Relaxed structures: NbSi2 on ZnS(110)

The contact is strained to fit the semiconductor's face, in one or more orientations, and the learned potential PET-MAD chose the terminations. DFT then relaxed each cell, with the semiconductor's middle held.

A periodic cell with two interfaces (Nb22S42Si36Zn37), relaxed in r2SCAN:
137
Lattice="3.8099 5.388 0 -7.6198 5.388 0 -3.8213 -1.3703 38.9327" pbc="T T T"
Zn -1.905 2.694 0
Zn 1.905 2.694 0
S -3.81 4.041 0
S 0 4.041 0
Zn -1.905 8.082 0
S -3.81 9.429 0
S -1.905 1.347 1.905
Zn -7.62 5.388 1.905
Zn -3.81 5.388 1.905
Zn 0 5.388 1.905
S -5.715 6.735 1.905
S -1.905 6.735 1.905
Zn -1.905 2.694 3.81
S -3.81 4.041 3.81
S 0 4.041 3.81
Zn -5.715 8.082 3.81
Zn -1.905 8.082 3.81
S -3.81 9.429 3.81
S -1.902 1.316 5.672
Zn -7.613 5.362 5.744
Zn -3.813 5.378 5.72
Zn -0.004 5.372 5.724
S -5.717 6.726 5.707
S -1.906 6.719 5.686
Zn -1.905 2.688 7.524
S -3.807 4.034 7.627
S -0.006 4.034 7.648
Zn -5.718 8.076 7.595
Zn -1.901 8.08 7.556
S -3.806 9.419 7.683
S -1.878 1.283 9.378
S -1.925 6.717 9.429
S -5.722 6.721 9.486
Zn -3.83 5.375 9.575
Zn -0.011 5.41 9.563
Zn -7.593 5.339 9.664
Zn -1.988 2.849 11.039
Zn -1.843 8.149 11.245
Zn -5.668 8.126 11.322
S -3.817 4.096 11.511
S 0.027 4.004 11.561
S -3.803 9.441 11.724
S -2.09 1.341 12.823
S -1.724 6.537 12.914
S -5.581 6.48 12.988
Zn -0.311 2.692 13.671
Nb 0.28 5.268 14.196
Nb -7.918 5.422 14.198
Nb -4.101 2.71 14.282
Nb -3.479 7.728 14.28
Si -1.961 4.023 15.087
Si -5.705 6.632 15.204
Si -5.996 4.157 15.578
Si -5.418 9.103 15.561
Si -2.262 1.504 15.75
Si -1.568 6.407 15.743
Nb -0.006 2.575 16.384
Nb -3.806 5.321 16.423
Si -7.882 5.426 16.918
Si -4.086 2.793 17
Si 0.289 5.09 16.97
Si -3.557 7.851 16.95
Si -1.9 3.937 17.677
Si -5.723 6.639 17.752
Nb -2.214 1.455 18.429
Nb -6.026 4.15 18.414
Nb -1.592 6.418 18.43
Nb -5.406 9.133 18.404
Si 0.005 2.591 19.19
Si -3.811 5.291 19.191
Si -4.164 2.838 19.853
Si 0.355 5.043 19.863
Si -7.974 5.524 19.862
Si -3.45 7.744 19.851
Nb -1.903 3.938 20.518
Nb -5.713 6.636 20.521
Si -2.18 1.434 21.164
Si -5.996 4.128 21.154
Si -1.624 6.442 21.167
Si -5.434 9.146 21.151
Si -0.001 2.593 21.816
Si -3.81 5.29 21.826
Nb -4.11 2.805 22.586
Nb 0.341 5.068 22.616
Nb -7.958 5.507 22.605
Nb -3.505 7.767 22.581
Si -1.872 3.914 23.37
Si -5.748 6.661 23.357
Si -6.088 4.187 24.019
Si -1.527 6.382 24.027
Si -2.236 1.463 24.079
Si -5.379 9.107 24.064
Nb -3.81 5.287 24.565
Nb 0.001 2.607 24.829
Si -4.092 2.795 25.287
Si -3.521 7.774 25.273
Si 0.211 5.156 25.445
Si -7.834 5.436 25.435
Si -2.017 4.024 25.935
Si -5.609 6.552 25.899
Nb -5.393 9.059 26.731
Nb -5.475 1.162 26.801
Nb -2.204 1.5 26.762
Nb -5.964 4.019 26.753
S -7.57 7.917 27.541
S -3.987 2.72 28.034
S -7.474 2.45 28.063
S -9.549 5.38 29.11
S -5.749 5.423 29.308
S -1.879 5.416 29.293
Zn -0.045 4.048 29.358
Zn -7.588 4.124 29.674
Zn -3.824 4.241 29.736
Zn -1.912 1.312 31.2
Zn -5.698 1.358 31.234
Zn -5.746 6.739 31.252
S -7.645 8.071 31.256
S -7.641 2.662 31.446
S -3.788 2.672 31.434
Zn -0.022 4.012 33.198
S -9.544 5.379 33.163
S -5.727 5.39 33.196
S -1.904 5.39 33.187
Zn -7.631 4.058 33.28
Zn -3.808 4.06 33.281
Zn -5.726 1.324 35.123
Zn -1.916 1.324 35.123
S -7.631 2.671 35.123
S -3.821 2.671 35.123
Zn -5.726 6.712 35.123
S -7.631 8.059 35.123
Zn -7.631 4.018 37.028
Zn -3.821 4.018 37.028
Zn -0.011 4.018 37.028
S -9.536 5.365 37.028
S -5.726 5.365 37.028
S -1.916 5.365 37.028
